Relaxed surfaces of BeCo3Ni2Ge3 (P3m1)

Miller indices refer to the conventional cell with roughly a = 4.0 Å, c = 7.5 Å. A slab's termination, or an adsorbate's site, needn't be the most stable one. Unless it was free, the lattice is the bulk crystal's, which may come from another functional.

A (0001) slab (4 Be, 12 Co, 12 Ge and 8 Ni atoms, net moment 1.3 μB), relaxed in r2SCAN with the first 16 atoms held:
36
Lattice="3.9217 0 0 0 6.7926 0 0 0 29.4517" pbc="T T F"
Co 0 0 12.016
Co 1.961 3.396 12.016
Co 0 2.264 13.041
Co 1.961 5.661 13.041
Ge 1.961 1.132 13.775
Ge 0 4.528 13.775
Co 0 0 14.726
Co 1.961 3.396 14.726
Ge 0 2.264 15.728
Ge 1.961 5.661 15.728
Ni 1.961 1.132 16.346
Ni 0 4.528 16.346
Be 0 0 17.188
Be 1.961 3.396 17.188
Ni 0 2.264 18.126
Ni 1.961 5.661 18.126
Co 0 0.073 7.507
Ge 0 2.351 7.88
Ge 1.961 5.612 7.902
Ni 1.961 1.139 8.74
Ni 0 4.539 8.702
Be 1.961 3.408 9.462
Be 0 0.011 9.677
Ni 0 2.296 10.293
Ni 1.961 5.635 10.373
Ge 1.961 1.144 11.043
Ge 0 4.525 11.056
Ge 1.961 1.102 18.753
Ge 0 4.585 18.913
Co 1.961 3.363 19.453
Co 0 0.076 19.837
Co 0 2.503 20.666
Co 1.961 5.651 20.736
Ge 1.961 1.077 21.429
Co 1.961 3.443 21.814
Ge 0 4.821 21.752

A (0001) slab (2 Be, 6 Co, 6 Ge and 4 Ni atoms, net moment 2.1 μB), relaxed in r2SCAN with the first 6 atoms held:
18
Lattice="3.9217 0 0 -1.9609 3.3963 0 0 0 28.4269" pbc="T T F"
Ni 0 2.264 12.095
Ge 1.961 1.132 12.707
Co 0 0 13.701
Co 0 2.264 14.726
Ge 1.961 1.132 15.459
Co 0 0 16.411
Ge 1.961 1.132 7.516
Co 0 2.264 7.476
Co 0 0 8.774
Ge 0 2.264 9.725
Ni 1.961 1.132 10.343
Be 0 0 11.154
Ge 0 2.264 17.37
Ni 1.961 1.132 18.092
Be 0 0 18.779
Ni 0 2.264 19.733
Ge 1.961 1.132 20.546
Co 0 0 21.018

A (01-13) slab (10 Be, 30 Co, 30 Ge and 20 Ni atoms), relaxed in r2SCAN with the first 18 atoms held:
90
Lattice="3.9217 0 0 0 25.5617 0 0 0 22.5552" pbc="T T F"
Ge 0 8.12 11.111
Ge 1.961 20.901 11.111
Co 1.961 3.791 11.202
Co 1.961 6.613 11.226
Ni 1.961 12.276 11.249
Co 0 16.572 11.202
Co 0 19.394 11.226
Ni 0 25.057 11.249
Co 0 2.27 11.336
Ge 0 5.136 11.301
Ni 1.961 9.396 11.301
Be 0 10.807 11.313
Co 1.961 15.051 11.336
Ge 1.961 17.917 11.301
Ni 0 22.177 11.301
Be 1.961 23.588 11.313
Ge 1.961 0.767 11.444
Ge 0 13.548 11.444
Ge 0 2.647 6.849
Ge 1.961 15.428 6.849
Ge 1.961 12.398 6.916
Ge 0 25.179 6.916
Ge 0 8.175 7.046
Ge 1.961 20.956 7.046
Co 1.961 1.082 7.275
Ni 1.961 6.908 7.346
Co 0 10.994 7.271
Co 0 13.863 7.275
Ni 0 19.689 7.346
Co 1.961 23.775 7.271
Ni 1.961 3.824 7.351
Be 0 5.257 7.423
Co 1.961 9.553 7.369
Ni 0 16.605 7.351
Be 1.961 18.038 7.423
Co 0 22.334 7.369
Co 0 0.983 9.066
Ge 1.961 5.381 9.059
Co 1.961 13.763 9.066
Ge 0 18.162 9.059
Ni 0 6.778 9.168
Ni 0 9.507 9.245
Ni 1.961 19.559 9.168
Ni 1.961 22.288 9.245
Ge 1.961 2.398 9.269
Co 0 3.882 9.272
Be 1.961 8.104 9.286
Ge 1.961 10.891 9.328
Ge 0 15.179 9.269
Co 1.961 16.663 9.272
Be 0 20.885 9.286
Ge 0 23.672 9.328
Co 0 12.323 9.356
Co 1.961 25.104 9.356
Co 0 6.628 13.066
Co 1.961 19.409 13.066
Co 0 9.359 13.212
Ge 1.961 10.847 13.188
Co 1.961 22.14 13.212
Ge 0 23.628 13.188
Be 0 0.741 13.342
Ni 1.961 2.139 13.341
Co 1.961 5.071 13.327
Be 1.961 13.522 13.342
Ni 0 14.92 13.341
Co 0 17.852 13.327
Ni 0 12.17 13.384
Ni 1.961 24.951 13.384
Ge 0 3.52 13.488
Ge 1.961 7.783 13.507
Ge 1.961 16.301 13.488
Ge 0 20.564 13.507
Be 1.961 3.646 15.132
Ni 0 5.104 15.143
Co 1.961 9.438 15.118
Be 0 16.427 15.132
Ni 1.961 17.885 15.143
Co 0 22.219 15.118
Ni 0 2.019 15.205
Co 1.961 12.144 15.227
Ni 1.961 14.8 15.205
Co 0 24.925 15.227
Co 0 7.808 15.253
Co 1.961 20.589 15.253
Ge 1.961 0.796 15.453
Ge 0 13.576 15.453
Ge 0 10.606 15.602
Ge 1.961 23.387 15.602
Ge 1.961 6.142 15.779
Ge 0 18.922 15.779

A (01-12) slab (8 Be, 24 Co, 24 Ge and 16 Ni atoms), relaxed in r2SCAN with the first 28 atoms held:
72
Lattice="3.9217 0 0 0 20.5596 0 0 0 23.9868" pbc="T T F"
Co 0 0.578 10.197
Co 0 10.858 10.197
Co 1.961 2.095 10.37
Co 1.961 12.375 10.37
Ge 0 3.394 10.735
Ge 0 13.673 10.735
Co 1.961 4.856 10.956
Co 1.961 15.135 10.956
Ge 0 6.356 11.144
Ge 0 16.635 11.144
Ni 1.961 7.568 11.585
Ni 1.961 17.848 11.585
Be 0 8.948 11.878
Be 0 19.228 11.878
Ni 1.961 0.12 12.108
Ni 1.961 10.4 12.108
Ge 0 1.328 12.554
Ge 0 11.608 12.554
Co 1.961 2.822 12.747
Co 1.961 13.102 12.747
Co 0 4.339 12.919
Co 0 14.619 12.919
Ge 1.961 5.638 13.284
Ge 1.961 15.918 13.284
Co 0 7.1 13.506
Co 0 17.38 13.506
Ge 1.961 8.6 13.693
Ge 1.961 18.88 13.693
Ge 0 7.274 7.296
Ge 0 17.554 7.296
Ni 1.961 6.048 7.454
Ni 1.961 16.328 7.454
Co 1.961 8.573 7.797
Co 1.961 18.853 7.797
Ge 1.961 1.087 7.907
Ge 1.961 11.367 7.907
Co 0 9.938 7.964
Co 0 20.218 7.964
Ge 1.961 3.929 8.446
Ge 1.961 14.209 8.446
Co 0 2.437 8.542
Co 0 12.716 8.542
Ni 0 5.284 8.967
Ni 0 15.564 8.967
Be 1.961 6.694 9.467
Be 1.961 16.974 9.467
Ni 0 8.125 9.639
Ni 0 18.405 9.639
Ge 1.961 9.43 9.984
Ge 1.961 19.71 9.984
Ni 0 9.848 14.11
Ni 0 20.128 14.11
Be 1.961 1.031 14.307
Be 1.961 11.311 14.307
Ni 0 2.516 14.526
Ni 0 12.796 14.526
Co 0 5.236 15.19
Co 0 15.516 15.19
Co 1.961 6.736 15.392
Co 1.961 17.016 15.392
Co 1.961 9.6 15.908
Co 1.961 19.88 15.908
Ge 0 7.974 15.98
Ge 0 18.254 15.98
Ni 1.961 2.065 16.226
Ni 1.961 12.345 16.226
Ge 0 0.761 16.302
Ge 1.961 4.404 16.342
Ge 0 11.041 16.302
Ge 1.961 14.683 16.342
Be 0 3.236 16.545
Be 0 13.515 16.545

A (01-11) slab (8 Be, 24 Co, 24 Ge and 16 Ni atoms), relaxed in r2SCAN with the first 28 atoms held:
72
Lattice="3.9217 0 0 0 16.8606 0 0 0 26.7878" pbc="T T F"
Ge 1.961 1.821 11.085
Ge 0 10.251 11.085
Co 1.961 6.398 11.544
Co 0 14.828 11.544
Ni 0 2.843 11.872
Ni 1.961 11.273 11.872
Co 0 7.792 12.167
Co 1.961 16.223 12.167
Be 1.961 4.07 12.569
Be 0 12.5 12.569
Ge 0 0.489 12.908
Ge 1.961 8.92 12.908
Ni 0 5.384 13.227
Ni 1.961 13.815 13.227
Co 1.961 1.816 13.561
Co 0 10.246 13.561
Ge 1.961 6.401 14.017
Ge 0 14.831 14.017
Ge 0 3.189 14.193
Ge 1.961 11.619 14.193
Co 0 7.766 14.652
Co 1.961 16.197 14.652
Ni 1.961 4.211 14.98
Ni 0 12.642 14.98
Co 0 0.73 15.276
Co 1.961 9.161 15.276
Be 0 5.438 15.677
Be 1.961 13.868 15.677
Ni 0 2.602 7.504
Ni 1.961 11.032 7.504
Ge 1.961 3.845 7.715
Ge 0 12.276 7.715
Ge 0 0.256 7.894
Ge 1.961 8.687 7.894
Co 0 4.989 8.561
Co 1.961 13.419 8.561
Ni 1.961 1.559 8.764
Ni 0 9.989 8.764
Co 1.961 6.374 8.948
Co 0 14.805 8.948
Be 0 2.688 9.602
Ge 0 7.615 9.623
Be 1.961 11.118 9.602
Ge 1.961 16.045 9.623
Ni 1.961 4.017 10.184
Ni 0 12.447 10.184
Co 0 0.447 10.448
Co 1.961 8.878 10.448
Ge 0 5.086 10.924
Ge 1.961 13.516 10.924
Ge 1.961 1.622 16.109
Ge 0 10.052 16.109
Ni 1.961 6.893 16.352
Ni 0 15.324 16.352
Co 0 3.181 16.629
Co 1.961 11.612 16.629
Ge 1.961 4.617 17.189
Ge 0 13.047 17.189
Co 0 0.799 17.756
Co 1.961 9.229 17.756
Ni 0 5.659 18.097
Ni 1.961 14.089 18.097
Co 1.961 2.042 18.389
Ge 0 7.961 18.398
Co 0 10.472 18.389
Ge 1.961 16.391 18.398
Be 1.961 6.649 18.572
Be 0 15.079 18.572
Ge 0 3.12 19.25
Ge 1.961 11.55 19.25
Co 1.961 4.378 19.425
Co 0 12.808 19.425

A (0001) slab (4 Be, 12 Co, 12 Ge and 8 Ni atoms, net moment 6.9 μB), relaxed in RPBE with the first 19 atoms held:
36
Lattice="3.9815 0 0 0 6.8961 0 0 0 29.6036" pbc="T T F"
Co 0 6.844 6.497
Ge 1.991 1.382 6.641
Ge 0 4.47 7.063
Co 1.991 5.859 7.325
Co 0 2.23 7.376
Co 1.991 3.485 8.772
Co 0 6.88 8.87
Ge 0 2.299 9.666
Ge 1.991 5.747 9.666
Ni 1.991 1.149 10.362
Ni 0 4.597 10.362
Be 0 0 11.209
Be 1.991 3.448 11.209
Ni 0 2.299 12.101
Ni 1.991 5.747 12.101
Ge 1.991 1.149 12.813
Ge 0 4.597 12.813
Co 0 0 13.552
Co 1.991 3.448 13.552
Co 0 2.313 15.041
Co 1.991 5.755 15.011
Ge 1.991 1.159 15.457
Ge 0 4.609 15.467
Co 0 0.016 16.537
Co 1.991 3.455 16.559
Ge 1.991 5.763 17.44
Ge 0 2.293 17.46
Ni 0 4.639 18.196
Ni 1.991 1.106 18.332
Be 1.991 3.437 18.866
Be 0 6.867 19.024
Ni 0 2.237 19.826
Ni 1.991 5.729 19.869
Ge 0 4.612 20.745
Ge 1.991 1.041 20.798
Co 1.991 3.373 21.019

A (0001) slab (4 Be, 12 Co, 12 Ge and 8 Ni atoms, net moment 6.9 μB), relaxed in RPBE with the first 19 atoms held:
36
Lattice="3.9815 0 0 0 6.8961 0 0 0 29.6036" pbc="T T F"
Co 1.991 3.373 6.062
Ge 1.991 1.045 6.301
Ge 0 4.613 6.329
Ni 1.991 5.728 7.214
Ni 0 2.244 7.274
Be 0 6.866 8.054
Be 1.991 3.428 8.214
Ni 1.991 1.102 8.77
Ni 0 4.632 8.871
Ge 0 2.299 9.646
Ge 1.991 5.747 9.646
Co 0 0 10.513
Co 1.991 3.448 10.513
Ge 1.991 1.149 11.651
Ge 0 4.597 11.651
Co 0 2.299 12.065
Co 1.991 5.747 12.065
Co 0 0 13.552
Co 1.991 3.448 13.552
Ge 1.991 1.151 14.289
Ge 0 4.596 14.288
Ni 1.991 5.739 15.043
Ni 0 2.306 15.063
Be 0 0.001 15.842
Be 1.991 3.446 15.936
Ni 1.991 1.146 16.707
Ni 0 4.595 16.719
Ge 0 2.306 17.476
Ge 1.991 5.732 17.471
Co 0 6.881 18.222
Co 1.991 3.477 18.365
Co 0 2.225 19.759
Co 1.991 5.85 19.805
Ge 0 4.458 20.088
Ge 1.991 1.374 20.483
Co 0 6.836 20.607

A (0001) slab with H added as an adsorbate (8 Be, 24 Co, 24 Ge, 1 H and 16 Ni atoms, net moment 8.2 μB), relaxed in RPBE with the first 38 atoms held:
73
Lattice="3.9815 6.8961 0 -3.9815 6.8961 0 0 0 29.6036" pbc="T T F"
Co -1.991 10.269 6.062
Co 1.991 10.269 6.062
Ge 0 4.613 6.329
Ge -1.991 7.941 6.301
Ge 1.991 7.941 6.301
Ge 0 11.509 6.329
Ni -1.991 5.728 7.214
Ni 1.991 5.728 7.214
Ni 0 2.244 7.274
Ni 0 9.14 7.274
Be 0 6.866 8.054
Be 0 13.762 8.054
Be -1.991 10.324 8.214
Be 1.991 10.324 8.214
Ni -1.991 7.998 8.77
Ni 1.991 7.998 8.77
Ni 0 4.632 8.871
Ni 0 11.528 8.871
Ge 0 2.299 9.646
Ge -1.991 5.747 9.646
Ge 1.991 5.747 9.646
Ge 0 9.195 9.646
Co 0 0 10.513
Co -1.991 3.448 10.513
Co 1.991 3.448 10.513
Co 0 6.896 10.513
Ge 0 4.597 11.651
Ge -1.991 8.045 11.651
Ge 1.991 8.045 11.651
Ge 0 11.493 11.651
Co 0 2.299 12.065
Co -1.991 5.747 12.065
Co 1.991 5.747 12.065
Co 0 9.195 12.065
Co 0 0 13.552
Co -1.991 3.448 13.552
Co 1.991 3.448 13.552
Co 0 6.896 13.552
Ge -0.005 4.574 14.285
Ge -1.991 8.067 14.334
Ge 1.99 8.071 14.331
Ge 0.005 11.469 14.285
Ni -1.99 5.749 15.033
Ni 1.99 5.745 14.989
Ni 0 2.298 15.22
Ni -0.001 9.193 15.222
Be -1.992 3.473 15.792
Be 1.992 3.479 15.788
Be 0.007 6.903 15.81
Be 3.973 6.901 15.808
Ni -0.009 4.58 16.691
Ni 0.009 11.473 16.689
Ni -1.988 8.151 16.775
Ni 1.993 8.159 16.778
Ge 1.994 5.822 17.417
Ge -1.992 5.824 17.47
Ge 0.005 2.302 17.918
Ge -0.005 9.2 17.937
Co 1.988 3.564 18.046
Co -1.988 3.548 18.061
Co 0.015 6.872 18.117
Co 3.97 6.875 18.117
Co 0.002 4.524 19.309
Co 0.001 11.432 19.298
Co -2.011 8.294 19.509
Co 1.97 8.29 19.646
Co 1.989 5.825 19.811
Co -1.991 5.878 19.862
Ge -0.004 0.197 20.458
Ge 2.007 3.546 20.468
Ge -1.987 3.635 20.462
Ge -0.012 7.081 20.461
H 2.001 8.755 21.112

A (0001) slab with H added as an adsorbate (8 Be, 24 Co, 24 Ge, 1 H and 16 Ni atoms, net moment 11.4 μB), relaxed in RPBE with the first 38 atoms held:
73
Lattice="3.9815 6.8961 0 -3.9815 6.8961 0 0 0 29.6036" pbc="T T F"
Co 0 6.844 6.497
Co 0 13.74 6.497
Ge -1.991 8.278 6.641
Ge 1.991 8.278 6.641
Ge 0 4.47 7.063
Ge 0 11.366 7.063
Co -1.991 5.859 7.325
Co 1.991 5.859 7.325
Co 0 2.23 7.376
Co 0 9.126 7.376
Co -1.991 3.485 8.772
Co 1.991 3.485 8.772
Co 0 6.88 8.87
Co 0 13.777 8.87
Ge 0 2.299 9.666
Ge -1.991 5.747 9.666
Ge 1.991 5.747 9.666
Ge 0 9.195 9.666
Ni 0 4.597 10.362
Ni -1.991 8.045 10.362
Ni 1.991 8.045 10.362
Ni 0 11.493 10.362
Be 0 0 11.209
Be -1.991 3.448 11.209
Be 1.991 3.448 11.209
Be 0 6.896 11.209
Ni 0 2.299 12.101
Ni -1.991 5.747 12.101
Ni 1.991 5.747 12.101
Ni 0 9.195 12.101
Ge 0 4.597 12.813
Ge -1.991 8.045 12.813
Ge 1.991 8.045 12.813
Ge 0 11.493 12.813
Co 0 0 13.552
Co -1.991 3.448 13.552
Co 1.991 3.448 13.552
Co 0 6.896 13.552
Co -0.001 2.309 15.041
Co -1.991 5.75 15.031
Co 1.989 5.764 15.01
Co -0.003 9.203 15.045
Ge -0.001 4.607 15.464
Ge -1.993 8.046 15.452
Ge 1.988 8.054 15.464
Ge -0.002 11.503 15.464
Co 1.988 3.459 16.536
Co -3.973 6.904 16.549
Co -0.013 6.904 16.566
Co 1.989 10.345 16.564
Ge 1.985 5.747 17.423
Ge 0.015 2.272 17.452
Ge -1.991 5.745 17.469
Ge -0.021 9.17 17.458
Ni 0.003 4.603 18.202
Ni -0.01 11.508 18.184
Ni 1.986 7.979 18.324
Ni -1.999 7.961 18.401
Be -1.981 10.304 18.845
Be 1.986 10.289 18.85
Be -0.021 13.721 19.037
Be -0.009 6.799 19.056
Ni 0.012 2.174 19.813
Ni 1.989 5.646 19.824
Ni -0.013 9.03 19.819
Ni -2.027 5.638 19.916
Ge -0.001 4.523 20.753
Ge 1.991 7.834 20.802
Ge -0.043 11.346 20.756
Ge -2.013 7.848 20.865
Co 1.988 10.166 20.985
Co -2.028 10.174 21.089
H -1.554 10.837 22.361

A (0001) slab with S added as an adsorbate (8 Be, 24 Co, 24 Ge, 16 Ni and 1 S atoms, net moment 10 μB), relaxed in RPBE with the first 38 atoms held:
73
Lattice="3.9815 6.8961 0 -3.9815 6.8961 0 0 0 29.6036" pbc="T T F"
Co -1.991 10.269 6.062
Co 1.991 10.269 6.062
Ge 0 4.613 6.329
Ge -1.991 7.941 6.301
Ge 1.991 7.941 6.301
Ge 0 11.509 6.329
Ni -1.991 5.728 7.214
Ni 1.991 5.728 7.214
Ni 0 2.244 7.274
Ni 0 9.14 7.274
Be 0 6.866 8.054
Be 0 13.762 8.054
Be -1.991 10.324 8.214
Be 1.991 10.324 8.214
Ni -1.991 7.998 8.77
Ni 1.991 7.998 8.77
Ni 0 4.632 8.871
Ni 0 11.528 8.871
Ge 0 2.299 9.646
Ge -1.991 5.747 9.646
Ge 1.991 5.747 9.646
Ge 0 9.195 9.646
Co 0 0 10.513
Co -1.991 3.448 10.513
Co 1.991 3.448 10.513
Co 0 6.896 10.513
Ge 0 4.597 11.651
Ge -1.991 8.045 11.651
Ge 1.991 8.045 11.651
Ge 0 11.493 11.651
Co 0 2.299 12.065
Co -1.991 5.747 12.065
Co 1.991 5.747 12.065
Co 0 9.195 12.065
Co 0 0 13.552
Co -1.991 3.448 13.552
Co 1.991 3.448 13.552
Co 0 6.896 13.552
Ge 0.002 4.596 14.285
Ge -1.991 8.045 14.291
Ge 1.991 8.042 14.288
Ge -0.002 11.492 14.285
Ni -0.002 2.297 15.045
Ni -1.991 5.745 15.033
Ni 0.002 9.193 15.045
Ni 1.991 5.745 15.063
Be -0.003 6.881 15.88
Be -1.99 10.319 15.887
Be 1.992 10.324 15.91
Be 0.005 13.777 15.88
Ni 0.014 4.559 16.705
Ni -1.989 8.023 16.719
Ni 1.992 8.006 16.712
Ni -0.01 11.455 16.706
Ge -1.989 5.722 17.444
Ge -0.011 2.247 17.468
Ge 1.993 5.719 17.483
Ge 0.015 9.143 17.468
Co -1.989 10.302 18.237
Co -1.989 3.459 18.263
Co -0.024 6.811 18.316
Co 0.029 13.707 18.316
Co -0.147 2.211 19.747
Co 0.151 9.108 19.747
Co -1.989 5.607 19.799
Co 1.993 5.86 19.769
Ge 0.155 4.478 19.926
Ge -0.151 11.375 19.924
Ge -1.989 8.483 20.287
Ge 1.993 8.021 20.684
Co -3.81 6.858 20.807
Co -0.168 6.858 20.807
S -1.989 6.174 21.935

A (0001) slab with S added as an adsorbate (8 Be, 24 Co, 24 Ge, 16 Ni and 1 S atoms, net moment 10.6 μB), relaxed in RPBE with the first 38 atoms held:
73
Lattice="3.9815 6.8961 0 -3.9815 6.8961 0 0 0 29.6036" pbc="T T F"
Co -1.991 10.269 6.062
Co 1.991 10.269 6.062
Ge 0 4.613 6.329
Ge -1.991 7.941 6.301
Ge 1.991 7.941 6.301
Ge 0 11.509 6.329
Ni -1.991 5.728 7.214
Ni 1.991 5.728 7.214
Ni 0 2.244 7.274
Ni 0 9.14 7.274
Be 0 6.866 8.054
Be 0 13.762 8.054
Be -1.991 10.324 8.214
Be 1.991 10.324 8.214
Ni -1.991 7.998 8.77
Ni 1.991 7.998 8.77
Ni 0 4.632 8.871
Ni 0 11.528 8.871
Ge 0 2.299 9.646
Ge -1.991 5.747 9.646
Ge 1.991 5.747 9.646
Ge 0 9.195 9.646
Co 0 0 10.513
Co -1.991 3.448 10.513
Co 1.991 3.448 10.513
Co 0 6.896 10.513
Ge 0 4.597 11.651
Ge -1.991 8.045 11.651
Ge 1.991 8.045 11.651
Ge 0 11.493 11.651
Co 0 2.299 12.065
Co -1.991 5.747 12.065
Co 1.991 5.747 12.065
Co 0 9.195 12.065
Co 0 0 13.552
Co -1.991 3.448 13.552
Co 1.991 3.448 13.552
Co 0 6.896 13.552
Ge -0.002 4.576 14.293
Ge -1.991 8.064 14.319
Ge 1.996 8.066 14.318
Ge 0.002 11.474 14.285
Ni -1.991 5.747 15.041
Ni 1.988 5.743 15.017
Ni 0.009 2.303 15.212
Ni 0.001 9.193 15.19
Be -1.982 3.459 15.777
Be 1.999 3.468 15.834
Be -3.977 6.9 15.792
Be 0.005 6.9 15.821
Ni 0.011 4.56 16.707
Ni 2.016 8.122 16.743
Ni 0.017 11.472 16.69
Ni -1.991 8.134 16.753
Ge 1.983 5.777 17.439
Ge -1.983 5.818 17.487
Ge 0.034 9.164 17.813
Ge 0.032 2.325 17.907
Co -1.986 3.535 18.031
Co 0.024 6.837 18.146
Co 3.945 6.88 18.075
Co -1.92 10.434 18.152
Co 0.087 11.545 19.315
Co -2.05 8.17 19.367
Co 2.063 8.262 19.438
Co -0.025 4.389 19.489
Co 1.971 5.849 19.84
Co -1.906 5.857 19.893
Ge -0.014 0.178 20.463
Ge 0.044 7.352 20.451
Ge -1.444 10.158 20.535
Ge 1.851 10.353 20.456
S 0.992 4.64 21.481
